Relaxed structures from a DFT study of interstitial H near the interface of orthorhombic Hf0.5Zr0.5O2(100) on amorphous SiO2

They can include metastable forms and reference structures, such as a clean host or a free molecule. Learned potentials proposed many of the starting structures, and made any amorphous part.

A periodic cell (HHf50O348Si74Zr50, net moment 1 μB), relaxed in HSE06:
523
Lattice="11.3553 11.343 0 -11.2586 11.343 0 0 0 25.8547" pbc="T T T"
O -1.616 7.968 0.023
O -1.564 19.312 0.008
O -0.053 21.586 0.037
O -0.106 10.245 0.057
O 2.885 5.992 0.163
O -6.346 7.638 0.239
O 4.961 7.638 0.235
O 7.274 8.838 0.247
O -4.516 12.401 0.18
O 6.799 12.394 0.193
O 2.935 17.334 0.161
O 0.351 6.771 0.323
O -4.034 8.837 0.267
O -1.946 13.221 0.288
O 9.366 13.224 0.285
O 0.4 18.111 0.313
O -8.853 10.915 0.375
O 2.452 10.912 0.377
O -6.356 15.474 0.412
O 4.951 15.461 0.427
Zr -2.189 4.112 0.965
Hf 1.1 4.966 0.965
Zr -8.843 13.165 0.958
Zr 2.464 13.167 0.961
Zr -2.14 15.456 0.956
Hf 1.145 16.306 0.958
Hf -7.744 9.292 1.069
Hf 3.56 9.284 1.056
Zr -0.013 8.583 1.208
Zr 0.043 19.925 1.189
Zr 4.648 5.835 1.306
Zr -4.468 10.684 1.285
Zr 6.838 10.671 1.289
Zr 4.703 17.175 1.299
Hf -3.077 7.384 1.412
Hf -0.796 11.938 1.444
Hf 10.516 11.936 1.433
Hf -5.345 14.122 1.369
Hf 5.969 14.11 1.385
Hf -3.028 18.728 1.393
O 8.798 10.74 1.745
O -2.515 10.74 1.756
O 4.292 12.945 1.789
O -7.014 12.954 1.789
O -0.344 15.041 1.844
O -0.394 3.701 1.855
O -4.713 6.189 1.882
O 1.859 8.451 1.889
O -4.665 17.54 1.872
O 1.912 19.789 1.887
O 0.937 1.079 2.446
O -5.973 10.082 2.416
O 5.312 10.081 2.402
O -3.57 14.664 2.435
O 2.07 14.74 2.449
O 2.015 3.394 2.453
O 0.98 12.427 2.464
O 7.747 14.655 2.451
O -1.349 19.26 2.549
O -2.417 5.601 2.6
O -1.399 7.921 2.569
O -2.369 16.945 2.582
O 3.198 5.575 2.658
O -7.146 7.911 2.663
O 4.152 7.905 2.654
O -0.28 10.224 2.695
O -4.78 12.364 2.75
O 3.27 16.914 2.664
O -0.219 21.558 2.668
O 6.524 12.358 2.768
O 0.706 6.146 2.94
O 7.484 8.697 2.935
O 0.762 17.477 2.929
O -3.812 8.678 2.968
O -8.273 10.734 3.01
O 3.01 10.739 3.03
O -5.967 15.385 3.006
O 5.355 15.367 3.024
O -1.506 1.615 3.111
O -1.464 12.966 3.107
Zr 0.256 2.838 3.621
Zr 2.42 7.321 3.616
Zr 4.632 11.841 3.616
Zr -6.653 11.85 3.618
Zr 0.309 14.187 3.62
Zr 2.48 18.651 3.612
Zr -4.244 5.106 3.667
Zr -2.041 9.69 3.729
Zr 9.27 9.682 3.702
Zr -4.198 16.456 3.655
Hf 3.429 4.07 4.023
Hf -0.999 6.296 4.026
Hf -5.65 8.584 3.969
Hf 5.651 8.586 3.953
Hf -10.031 10.861 3.954
Hf 1.253 10.878 3.987
Hf 8.007 13.144 4.043
Hf -3.304 13.154 4.025
Hf 3.49 15.411 4.03
Hf -0.952 17.63 4.01
O -0.946 4.243 4.539
O -5.459 6.529 4.483
O 5.834 6.533 4.467
O 1.26 8.793 4.507
O -3.199 11.102 4.532
O 8.128 11.099 4.521
O -7.745 13.325 4.468
O 3.57 13.33 4.472
O -0.915 15.577 4.516
O 1.335 20.126 4.492
O 0.539 1.255 4.999
O -6.236 10.341 5.029
O 5.073 10.339 5.018
O 0.562 12.625 5.031
O -1.673 19.426 5.043
O 2.757 5.811 5.118
O -1.728 8.092 5.06
O -3.957 14.901 5.06
O 7.368 14.896 5.086
O 2.819 17.153 5.126
O 1.684 3.538 5.245
O -2.822 5.822 5.231
O 1.74 14.889 5.236
O -2.779 17.165 5.216
O -0.522 21.692 5.211
O -7.332 8.072 5.266
O 3.954 8.076 5.257
O -0.586 10.378 5.276
O -5.058 12.635 5.342
O 6.283 12.628 5.38
O 6.981 8.82 5.631
O 0.194 6.536 5.721
O -4.328 8.827 5.67
O -8.828 11.079 5.706
O 2.482 11.095 5.709
O -6.564 15.611 5.71
O 4.754 15.603 5.725
O 0.244 17.848 5.701
O -2.081 13.373 5.754
O 9.268 13.373 5.777
Zr 0.154 19.938 6.247
Zr -2.19 4.082 6.31
Zr 4.583 6.346 6.28
Zr 0.077 8.634 6.273
Zr -4.451 10.887 6.29
Zr 6.866 10.859 6.292
Zr -8.953 13.124 6.284
Zr 2.355 13.142 6.287
Zr -2.145 15.431 6.299
Zr 4.628 17.685 6.292
Hf 10.439 11.895 6.526
Hf -3.179 7.43 6.596
Hf -7.653 9.669 6.61
Hf 3.648 9.676 6.6
Hf -0.893 11.982 6.614
Hf -3.127 18.784 6.595
Hf 1.373 5.144 6.654
Hf -5.394 14.226 6.66
Hf 5.916 14.219 6.686
Hf 1.424 16.475 6.668
O -4.876 6.247 7.122
O 1.921 8.567 7.131
O 8.704 10.858 7.119
O -4.826 17.597 7.105
O 2.013 19.847 7.104
O -0.36 3.994 7.203
O -2.632 10.853 7.182
O -7.126 13.105 7.184
O 4.178 13.108 7.186
O -0.31 15.332 7.168
O 0.764 1.186 7.581
O -1.41 7.967 7.644
O 5.387 10.255 7.634
O 0.874 12.485 7.598
O -1.359 19.307 7.635
O 3.151 5.683 7.687
O -5.906 10.25 7.653
O -3.627 14.792 7.715
O 3.208 17.003 7.703
O -0.089 21.477 7.714
O -0.276 10.229 7.83
O 7.689 14.781 7.763
O -2.477 17.048 7.838
O 2.021 3.419 7.937
O -2.53 5.704 7.85
O -7.019 7.99 7.878
O 4.274 7.997 7.862
O 2.033 14.751 7.948
O -4.744 12.522 7.987
O 6.542 12.519 8.037
O 0.765 6.271 8.349
O -3.785 8.586 8.322
O 7.503 8.624 8.27
O -8.254 10.856 8.349
O 0.811 17.627 8.334
O 3.054 10.829 8.36
O -1.485 13.12 8.418
O -6 15.33 8.409
O 5.306 15.313 8.445
O -1.583 1.822 8.53
Zr 9.295 9.801 8.843
H 9.971 12.233 8.845
Zr -4.363 5.252 8.922
Zr 2.508 7.454 8.88
Zr -2.088 9.753 8.887
Zr -4.303 16.586 8.904
Zr 2.551 18.79 8.88
Zr 0.263 2.978 8.981
Zr -6.524 11.999 8.955
Zr 4.745 11.983 8.957
Zr 0.221 14.247 8.953
Hf -10.106 10.851 9.129
Hf -1.092 6.435 9.187
Hf 1.21 10.845 9.15
Hf -1.044 17.805 9.18
Hf 3.459 4.072 9.349
Hf -5.602 8.726 9.294
Hf 5.73 8.729 9.266
Hf -3.325 13.291 9.351
Hf 3.474 15.4 9.362
Hf 7.828 13.336 9.461
O -5.598 6.63 9.7
O 5.718 6.637 9.674
O 1.218 8.792 9.654
O 1.282 20.139 9.651
O -0.935 15.727 9.825
O -0.987 4.378 9.852
O -2.999 11.302 9.972
O 8.323 11.371 10.043
O -7.712 13.345 9.993
O 3.561 13.326 9.979
O 0.65 1.272 10.066
O 0.676 12.58 10.111
O -1.7 8.178 10.231
O -6.136 10.496 10.241
O 5.185 10.49 10.231
O -1.632 19.541 10.244
O 2.75 5.856 10.253
O 2.783 17.194 10.263
O -2.885 5.998 10.409
O -0.59 10.399 10.365
O -3.944 15.079 10.404
O -2.833 17.35 10.389
O -0.5 21.763 10.386
O 3.896 8.226 10.539
O 7.308 15.115 10.473
O 1.617 3.589 10.613
O -7.402 8.227 10.554
O -5.053 12.826 10.636
O 1.655 14.908 10.638
O 6.192 12.842 10.686
O -4.273 8.992 10.936
O 7.031 8.995 10.93
O 0.016 6.586 11.013
O -6.576 15.684 11.044
O 0.074 17.928 11.004
O -9.026 10.885 11.107
O 2.283 10.878 11.12
O -2.09 13.586 11.136
O 4.682 15.666 11.081
O -2.201 2.261 11.22
Zr 4.473 6.441 11.437
Zr 0.126 8.691 11.443
Zr 0.181 20.043 11.446
Zr -2.264 4.314 11.527
Zr -9.079 12.907 11.506
Zr 2.219 12.925 11.517
Zr -2.209 15.654 11.485
Zr 4.499 17.776 11.459
Zr -4.563 10.997 11.682
Zr 6.731 10.978 11.699
Hf -1.27 11.786 11.664
Hf 9.973 11.773 11.686
Hf -3.074 7.591 11.835
Hf -3.005 18.944 11.817
Hf 1.243 5.308 11.858
Hf 1.28 16.637 11.858
O 6.398 6.428 12.14
Hf -5.344 14.419 12.11
O -4.927 6.415 12.168
Hf 5.931 14.442 12.183
O 1.815 8.261 12.283
Hf -7.953 9.538 12.313
Hf 3.35 9.516 12.3
O 1.873 19.627 12.293
O -0.431 4.035 12.519
O -0.398 15.365 12.522
O 0.264 1.519 12.566
O 8.425 11.128 12.644
O -2.851 11.165 12.592
O 0.319 12.858 12.607
O 3.022 5.852 12.829
O 3.047 17.197 12.846
O -1.417 8.217 12.88
O -0.345 10.36 12.943
O -1.357 19.558 12.887
O -2.531 5.848 13.01
O -7.794 12.365 12.964
O 3.514 12.416 12.974
O -2.474 17.188 12.976
O -0.318 21.72 12.952
O -6.139 10.431 13.079
O 5.137 10.444 13.076
O -5.178 12.645 13.139
O -6.691 7.786 13.182
O 4.63 7.787 13.163
O 6.125 12.653 13.177
O -3.803 15.198 13.222
O 1.895 3.303 13.26
O 1.928 14.66 13.295
O 7.488 15.208 13.275
Si 0.283 2.892 13.394
Si 0.319 14.242 13.419
O -4.019 8.341 13.517
O 7.297 8.345 13.507
Si -5.2 7.293 13.572
Si 6.123 7.292 13.551
O -6.727 14.789 13.564
O 4.569 14.827 13.632
O 0.817 5.888 13.773
Si -6.471 11.883 13.78
Si 4.819 11.894 13.792
O 0.835 17.242 13.769
Si -0.971 9.307 14.02
Si -0.932 20.659 14.025
Si -3.44 16.545 14.132
Si -3.498 5.213 14.171
O -8.596 9.902 14.18
O 2.703 9.891 14.162
Si 2.294 6.156 14.319
Si 2.306 17.513 14.329
Si 3.165 3.534 14.375
Si 3.186 14.899 14.418
O -4.815 6.095 14.634
O -4.759 17.422 14.598
O -0.268 2.684 14.847
O 0.31 8.748 14.813
O 0.353 20.119 14.823
O -0.244 14.032 14.868
O -2.098 9.612 15.139
O 9.194 9.615 15.14
O 2.901 4.913 15.165
O 2.546 7.475 15.188
Si 1.879 8.958 15.17
O 2.902 16.278 15.196
O 2.571 18.83 15.198
Si 1.921 20.319 15.184
O -6.506 12.037 15.406
O 4.773 12.034 15.419
O -2.622 5.027 15.51
O -8.399 13.721 15.47
O 2.897 13.739 15.51
O -2.568 16.362 15.476
O -10.915 11.651 15.984
O 0.4 11.653 15.99
Si -0.251 1.786 16.187
Si -0.215 13.121 16.201
Si -7.167 13.191 16.366
Si 4.137 13.194 16.386
O -1.78 7.373 16.48
O -6.21 14.506 16.538
O -1.743 18.714 16.461
Si -2.083 8.962 16.638
O -1.765 12.927 16.607
O 9.552 12.954 16.589
O 5.108 14.498 16.561
Si -2.051 20.301 16.634
O 1.794 9.573 16.686
Si -1.862 17.129 16.727
O 1.83 20.929 16.704
Si -1.899 5.79 16.752
O -0.505 5.029 17.068
Si 0.559 10.508 17.15
O -0.471 16.368 17.061
Si 0.583 21.856 17.153
O 0.543 2.654 17.293
O 0.572 13.989 17.311
O -3.777 14.419 17.332
O -3.506 9.162 17.439
O 7.784 9.154 17.436
O -0.842 9.699 17.395
O 7.541 14.409 17.362
O -0.814 21.039 17.396
Si -5.237 14.929 17.756
Si 6.082 14.92 17.779
O -7.6 12.753 17.87
O 3.711 12.751 17.89
Si -2.573 13.517 17.869
Si 8.759 13.513 17.873
Si -0.217 3.819 18.12
O -2.677 5.576 18.134
Si -0.191 15.165 18.122
O -2.653 16.922 18.102
O -5.184 16.503 18.155
O 6.141 16.496 18.173
O 0.88 11.326 18.511
O -10.487 11.354 18.511
O -1.557 3.097 18.71
O -3.181 12.29 18.706
O 8.182 12.265 18.7
O -1.538 14.449 18.706
Si -4.221 8.919 18.903
Si 7.073 8.917 18.902
Si -3.975 5.812 19.026
O -5.718 14.093 19.048
Si -3.941 17.155 19.007
O 5.598 14.085 19.072
O -5.835 9.059 19.191
O 5.46 9.06 19.193
O 0.675 4.325 19.339
O -3.992 7.385 19.304
O 7.301 7.382 19.302
Si -7.024 13.193 19.341
O 0.702 15.671 19.339
Si 4.289 13.188 19.358
O 1.282 6.889 19.697
O 1.336 18.229 19.689
O -3.511 9.959 19.916
O 7.787 9.953 19.915
Si 0.325 10.936 19.978
Si -2.801 11.401 19.994
Si 8.507 11.389 20.01
O 0.64 20.707 20.04
Si 0.367 22.278 19.989
O 0.565 9.361 20.068
O -1.228 11.232 20.084
O -6.571 11.875 20.13
O 4.736 11.868 20.146
O 10.073 11.198 20.174
O -3.849 5.065 20.445
Si 1.169 5.426 20.378
O -8.207 8.698 20.423
O 3.085 8.71 20.427
O -7.975 14.001 20.391
O 3.338 13.997 20.406
O -3.807 16.401 20.421
Si 1.211 16.769 20.374
Si 1.549 8.222 20.579
Si -6.604 8.788 20.615
Si 4.69 8.787 20.617
Si 1.609 19.563 20.567
O 2.638 5.09 20.924
O 2.677 16.426 20.921
O -10.245 11.756 21.145
O 1.035 11.758 21.154
O -6.18 15.676 21.24
O 5.121 15.697 21.244
O -3.243 12.213 21.292
O 8.02 12.221 21.28
Si 3.562 3.892 21.439
O -6.09 7.448 21.368
O 5.199 7.441 21.361
Si 3.608 15.239 21.445
O 0.194 5.511 21.672
O -6.241 9.941 21.697
O 5.06 9.932 21.706
Si -6.57 11.509 21.711
Si 4.726 11.499 21.726
Si -4.673 15.948 21.702
Si 6.627 15.954 21.717
O 0.24 16.861 21.669
O 1.056 7.934 22.098
O 1.104 19.285 22.085
O -4.016 14.593 22.261
O 7.266 14.592 22.277
O 3.303 11.749 22.387
O -7.985 11.769 22.386
Si -4.008 12.999 22.436
Si 7.277 12.997 22.445
O -5.502 12.401 22.527
Si -9.559 11.979 22.573
Si 1.732 11.975 22.578
O 5.785 12.395 22.552
Si 0.457 6.612 22.838
O -4.748 17.105 22.835
Si 0.508 17.965 22.831
O -4.799 5.765 22.853
Si -5.826 7.019 22.908
Si 5.476 7.01 22.9
O 3.343 3.655 23.031
O 3.391 14.999 23.037
O 1.381 2.107 23.167
O 1.427 13.45 23.17
O -0.898 6.749 23.699
O 4.106 6.662 23.664
O -10.062 10.898 23.68
O 1.224 10.9 23.689
O 4.154 18.02 23.666
O -0.848 18.098 23.689
O -5.121 8.216 23.764
O 6.179 8.208 23.754
O -3.177 12.736 23.802
O 8.121 12.733 23.804
O 1.627 6.213 23.859
O 1.678 17.57 23.854
Si 2.49 2.834 24.143
Si 2.538 14.174 24.144
Si 2.842 6.93 24.672
Si 2.89 18.281 24.675
O -7.959 13.07 24.976
O 3.345 13.066 24.978
O 2.684 8.458 25.168
O 2.731 19.807 25.177
Si -1.107 6.429 25.29
Si -5.414 8.668 25.268
Si 5.89 8.667 25.257
Si -10.159 11.083 25.265
Si 1.141 11.082 25.276
Si -3.327 13.24 25.301
Si 7.98 13.237 25.305
Si -1.058 17.772 25.277
O 1.863 3.566 25.504
O 1.911 14.907 25.502
O -0.571 16.13 25.539
O -0.618 4.788 25.551
O 5.221 10.09 25.645
O -6.085 10.091 25.653
O -3.813 14.74 25.66
O 7.492 14.735 25.672
O 0.593 1.203 25.785
O -2.655 5.883 25.84
O 0.639 12.547 25.798
O -2.607 17.226 25.826
